Relaxed structures: SrNi2P2

In SrNi2P2, every Ni atom was replaced by Pt or Au. Each began in the structure of SrNi2P2, and the atoms and the lattice relaxed within its symmetry.

SrNi2P2 (I4/mmm), relaxed in mBEEF (VASP):
{"group": "I4/mmm", "cell": {"a": 3.899, "c": 11.136}, "sites": [["Ni", "4d", 0, 0.5, 0.25], ["P", "4e", 0, 0, 0.347], ["Sr", "2a", 0, 0, 0]]}

SrPt2P2 (I4/mmm), unstable to distortion according to a learned potential, relaxed in PBEsol (our DFT code):
{"group": "I4/mmm", "cell": {"a": 4.263, "c": 9.615}, "sites": [["P", "4e", 0, 0, 0.3797], ["Pt", "4d", 0, 0.5, 0.25], ["Sr", "2a", 0, 0, 0]]}

SrPt2P2 (I4/mmm), unstable to distortion according to a learned potential, relaxed in mBEEF (VASP):
{"group": "I4/mmm", "cell": {"a": 4.284, "c": 9.633}, "sites": [["P", "4e", 0, 0, 0.3756], ["Pt", "4d", 0, 0.5, 0.25], ["Sr", "2a", 0, 0, 0]]}

SrPt2P2 (I4/mmm), unstable to distortion according to a learned potential, relaxed in HSE06 (our DFT code):
{"group": "I4/mmm", "cell": {"a": 4.299, "c": 9.548}, "sites": [["P", "4e", 0, 0, 0.3805], ["Pt", "4d", 0, 0.5, 0.25], ["Sr", "2a", 0, 0, 0]]}

SrAu2P2 (I4/mmm), unstable to distortion according to a learned potential, relaxed in PBEsol (our DFT code):
{"group": "I4/mmm", "cell": {"a": 4.419, "c": 9.934}, "sites": [["Au", "4d", 0, 0.5, 0.25], ["P", "4e", 0, 0, 0.3876], ["Sr", "2a", 0, 0, 0]]}

SrAu2P2 (I4/mmm), unstable to distortion according to a learned potential, relaxed in mBEEF (VASP):
{"group": "I4/mmm", "cell": {"a": 4.496, "c": 9.777}, "sites": [["Au", "4d", 0, 0.5, 0.25], ["P", "4e", 0, 0, 0.3861], ["Sr", "2a", 0, 0, 0]]}

SrAu2P2 (I4/mmm), unstable to distortion according to a learned potential, relaxed in HSE06 (our DFT code):
{"group": "I4/mmm", "cell": {"a": 4.453, "c": 10.068}, "sites": [["Au", "4d", 0, 0.5, 0.25], ["P", "4e", 0, 0, 0.3888], ["Sr", "2a", 0, 0, 0]]}

SrAu2P2 (I4/mmm), held on the lattice of SrNi2P2, relaxed in r2SCAN (our DFT code):
{"group": "I4/mmm", "cell": {"a": 3.886, "c": 11.13}, "sites": [["Au", "4d", 0, 0.5, 0.25], ["P", "4e", 0, 0, 0.4007], ["Sr", "2a", 0, 0, 0]]}

SrAu2P2 (I4/mmm), held on the lattice of SrNi2P2, relaxed in PBEsol (our DFT code):
{"group": "I4/mmm", "cell": {"a": 3.896, "c": 10.493}, "sites": [["Au", "4d", 0, 0.5, 0.25], ["P", "4e", 0, 0, 0.3982], ["Sr", "2a", 0, 0, 0]]}

SrAu2P2 (I4/mmm), held on the lattice of SrNi2P2, relaxed in mBEEF (VASP):
{"group": "I4/mmm", "cell": {"a": 3.899, "c": 11.136}, "sites": [["Au", "4d", 0, 0.5, 0.25], ["P", "4e", 0, 0, 0.3966], ["Sr", "2a", 0, 0, 0]]}

SrAu2P2 (I4/mmm), held on the lattice of SrNi2P2, relaxed in HSE06 (our DFT code):
{"group": "I4/mmm", "cell": {"a": 3.952, "c": 10.699}, "sites": [["Au", "4d", 0, 0.5, 0.25], ["P", "4e", 0, 0, 0.3984], ["Sr", "2a", 0, 0, 0]]}
